Relaxed structures: GaAs/In0.8125Ga0.1875P on In0.8125Ga0.1875P(001)

Each layer is strained to the substrate's lattice, and an alloy is one quasirandom cell.

Bulk GaAs, strained in its (001) plane (GaAs), relaxed in r2SCAN+rVV10:
{"group": "I-4m2", "cell": {"a": 4.102, "c": 5.518}, "sites": [["As", "2b", 0, 0, 0.5], ["Ga", "2d", 0, 0.5, 0.75]]}

A superlattice of the two layers (24 As, 29 Ga, 19 In and 24 P atoms), relaxed in r2SCAN:
96
Lattice="8.2039 0 0 0 8.2039 0 0 0 33.9448" pbc="T T T"
Ga 4.127 4.121 0.701
Ga 8.18 4.119 0.695
Ga 4.125 8.187 0.702
Ga 8.18 8.186 0.658
As 2.042 8.181 2.039
As 2.049 4.125 2.051
As 6.156 4.105 2.1
As 6.162 8.201 2.087
Ga 2.048 2.05 3.413
Ga 6.157 2.049 3.46
Ga 2.048 6.155 3.45
Ga 6.157 6.155 3.468
As 4.092 2.049 4.819
As 0.011 2.051 4.824
As 0.005 6.154 4.839
As 4.098 6.155 4.833
Ga 0.005 0.003 6.209
Ga 4.098 0.003 6.208
Ga 0.005 4.1 6.209
Ga 4.099 4.1 6.207
As 2.051 0.001 7.592
As 6.154 0.002 7.586
As 2.05 4.102 7.594
As 6.155 4.1 7.589
Ga 2.05 2.049 8.972
Ga 6.155 2.049 8.971
Ga 2.05 6.156 8.973
Ga 6.155 6.156 8.972
As 4.102 2.05 10.345
As 0.001 2.044 10.357
As 0.003 6.161 10.363
As 4.101 6.154 10.351
Ga 4.1 0.004 11.73
Ga 0.003 4.099 11.729
Ga 4.1 4.098 11.726
Ga 0.003 0.005 11.763
As 2.073 0.011 13.141
As 6.132 0.005 13.125
As 2.052 4.092 13.111
As 6.153 4.098 13.095
Ga 2.07 2.066 14.538
Ga 6.138 2.066 14.5
Ga 2.069 6.139 14.491
Ga 6.136 6.139 14.48
As 8.2 6.167 15.81
As 8.183 2.036 15.861
As 4.127 2.144 15.935
As 4.107 6.063 15.885
Ga 4.124 4.13 17.406
In 8.178 4.126 17.407
In 4.123 8.182 17.411
In 8.171 8.178 17.463
P 2.152 4.107 18.738
P 6.05 4.201 18.839
P 2.069 8.203 18.877
P 6.119 8.093 18.977
In 2.094 2.095 20.29
In 6.111 2.085 20.295
In 2.085 6.111 20.297
Ga 6.104 6.106 20.305
P 8.099 6.132 21.63
P 0.002 2.057 21.713
P 4.102 2.151 21.836
P 4.193 6.048 21.753
Ga 4.12 4.115 23.171
In 8.188 4.116 23.17
In 4.117 8.183 23.176
In 8.184 8.178 23.169
P 2.156 4.115 24.533
P 6.049 4.101 24.559
P 6.141 0 24.682
P 2.059 8.197 24.654
In 2.096 2.095 26.108
In 6.113 2.094 26.112
In 2.095 6.114 26.1
In 6.11 6.111 26.105
P 0.001 6.13 27.521
P 8.197 2.072 27.552
P 4.117 2.157 27.687
P 4.102 6.051 27.658
In 8.185 4.12 29.046
In 8.18 8.185 29.006
Ga 4.118 4.123 29.057
In 4.121 8.188 29.051
P 2.15 4.105 30.396
P 2.037 0.003 30.473
P 6.055 4.201 30.482
P 6.162 8.102 30.56
In 2.07 2.075 31.917
In 6.135 2.069 31.908
In 2.067 6.135 31.916
Ga 6.133 6.133 31.914
P 8.104 6.129 33.298
P 4.2 6.153 33.335
P 4.107 2.052 33.425
P 8.2 2.07 33.387
